Relaxed structures: Im-3m Cr(100) on Fm-3m Al(100)

9 cells of Cr(100) on 10 of Al(100), with [001] along [01-2]; the film is strained by +0.5% and +0.5% in the plane and −0.5% along its normal. The learned potential PET-MAD placed the film on the substrate, for up to three pairs of terminations. DFT then relaxed up to 6 Å on each side of the interface, with the rest of the substrate held and the rest of the film rigid, and the same atoms of each slab alone.

The strained slab of Im-3m Cr(100) alone (Cr72), relaxed in r2SCAN+rVV10:
72
Lattice="2.8127 8.4381 0 -8.4381 2.8127 0 0 0 24" pbc="T T F"
Cr -1.872 0.936 6.845
Cr -4.684 1.874 6.845
Cr -7.497 2.811 6.845
Cr -0.934 3.749 6.845
Cr -3.747 4.686 6.845
Cr -6.56 5.624 6.845
Cr 0.003 6.562 6.845
Cr -2.809 7.499 6.845
Cr -5.622 8.437 6.845
Cr 0.003 1.874 8.298
Cr -2.809 2.811 8.298
Cr -5.622 3.749 8.298
Cr 0.941 4.687 8.298
Cr -1.872 5.624 8.298
Cr -4.684 6.562 8.298
Cr 1.879 7.499 8.298
Cr -0.934 8.437 8.298
Cr -3.747 9.374 8.298
Cr -1.872 0.936 9.788
Cr -4.684 1.874 9.788
Cr -7.497 2.811 9.788
Cr -0.934 3.749 9.788
Cr -3.747 4.686 9.788
Cr -6.56 5.624 9.788
Cr 0.003 6.562 9.788
Cr -2.809 7.499 9.788
Cr -5.622 8.437 9.788
Cr 0.003 1.874 11.262
Cr -2.809 2.811 11.262
Cr -5.622 3.749 11.262
Cr 0.941 4.686 11.262
Cr -1.872 5.624 11.262
Cr -4.684 6.562 11.262
Cr 1.879 7.499 11.262
Cr -0.934 8.437 11.262
Cr -3.747 9.374 11.262
Cr -1.872 0.936 12.734
Cr -4.684 1.874 12.734
Cr -7.497 2.811 12.734
Cr -0.934 3.749 12.734
Cr -3.747 4.686 12.734
Cr -6.56 5.624 12.734
Cr 0.003 6.562 12.734
Cr -2.809 7.499 12.734
Cr -5.622 8.437 12.734
Cr 0.003 1.874 14.201
Cr -2.809 2.811 14.201
Cr -5.622 3.749 14.201
Cr 0.941 4.686 14.201
Cr -1.872 5.624 14.201
Cr -4.684 6.562 14.201
Cr 1.879 7.499 14.201
Cr -0.934 8.437 14.201
Cr -3.747 9.374 14.201
Cr -1.872 0.936 15.669
Cr -4.684 1.874 15.669
Cr -7.497 2.811 15.669
Cr -0.934 3.749 15.669
Cr -3.747 4.686 15.669
Cr -6.56 5.624 15.669
Cr 0.003 6.562 15.669
Cr -2.809 7.499 15.669
Cr -5.622 8.437 15.669
Cr 0.003 1.874 17.137
Cr -2.809 2.811 17.137
Cr -5.622 3.749 17.137
Cr 0.941 4.686 17.137
Cr -1.872 5.624 17.137
Cr -4.684 6.562 17.137
Cr 1.879 7.499 17.137
Cr -0.934 8.437 17.137
Cr -3.747 9.374 17.137
